Relaxed surfaces of Na2TbAu2Te4 (C2/m)

Miller indices refer to the conventional cell with roughly a = 7.8 Å, b = 4.5 Å, c = 14.7 Å, beta = 97.4°. A slab's termination, or an adsorbate's site, needn't be the most stable one. Unless it was free, the lattice is the bulk crystal's, which may come from another functional.

A (113) slab (16 Au, 16 Na, 8 Tb and 32 Te atoms), relaxed in r2SCAN with the first 24 atoms held:
72
Lattice="8.9187 0 0 0.8071 19.7889 0 0 0 27.4303" pbc="T T F"
Au 4.114 8.761 11.493
Au 8.574 8.761 11.493
Na 4.442 4.511 11.618
Na 8.901 4.511 11.618
Te 2.31 6.853 11.918
Te 6.769 6.853 11.918
Te 0.76 10.55 13.715
Te 5.219 10.55 13.715
Na 3.087 12.892 14.015
Na 7.546 12.892 14.015
Au 3.415 8.643 14.14
Au 7.874 8.643 14.14
Te 0.846 15.24 14.24
Te 5.306 15.24 14.24
Tb 3.07 17.403 14.323
Tb 7.529 17.403 14.323
Te 0.834 19.567 14.405
Te 5.293 19.567 14.405
Au 1.918 6.375 14.505
Au 6.377 6.375 14.505
Na 2.245 2.126 14.631
Na 6.705 2.126 14.631
Te 4.573 4.468 14.931
Te 9.032 4.468 14.931
Te 9.511 15.594 6.633
Na 2.68 17.604 8.04
Na 7.651 17.72 8.021
Te 4.436 0.181 8.189
Te 8.914 0.294 8.217
Te 4.47 4.434 8.265
Te 8.911 4.412 8.271
Au 7.984 14.364 8.367
Au 2.005 14.457 8.508
Tb 2.245 2.407 8.551
Tb 6.663 2.394 8.554
Na 2.213 6.617 8.636
Na 6.774 6.727 8.694
Te 4.474 9.093 8.838
Te 9.169 9.178 8.877
Au 6.799 10.295 9.418
Au 2.365 10.648 9.653
Te 7.086 12.975 10.388
Te 2.762 13.14 10.627
Na 9.434 15.239 11.054
Na 5.16 15.296 11.057
Au 4.921 11.418 11.19
Te 3.001 17.569 11.222
Te 7.465 17.593 11.22
Tb 5.239 19.724 11.294
Tb 9.716 19.746 11.313
Au 9.304 11.818 11.423
Te 2.227 2.111 11.496
Te 6.665 2.098 11.496
Au 0.795 7.882 16.712
Te 3.336 8.126 16.734
Te 7.161 8.14 16.731
Au 0.173 2.805 16.971
Na 0.988 10.796 16.98
Na 5.215 10.789 17.034
Au 6.187 5.716 17.172
Tb 0.836 15.002 17.182
Tb 5.35 14.998 17.186
Au 4.412 3.607 17.442
Te 7.549 12.939 17.427
Te 3.111 17.119 17.438
Te 7.559 17.2 17.446
Te 3.092 13.014 17.487
Na 1.161 19.48 17.627
Na 5.236 19.562 17.587
Te 6.929 1.845 18.222
Te 2.417 2.1 18.215
Te 6.272 4.3 19.387
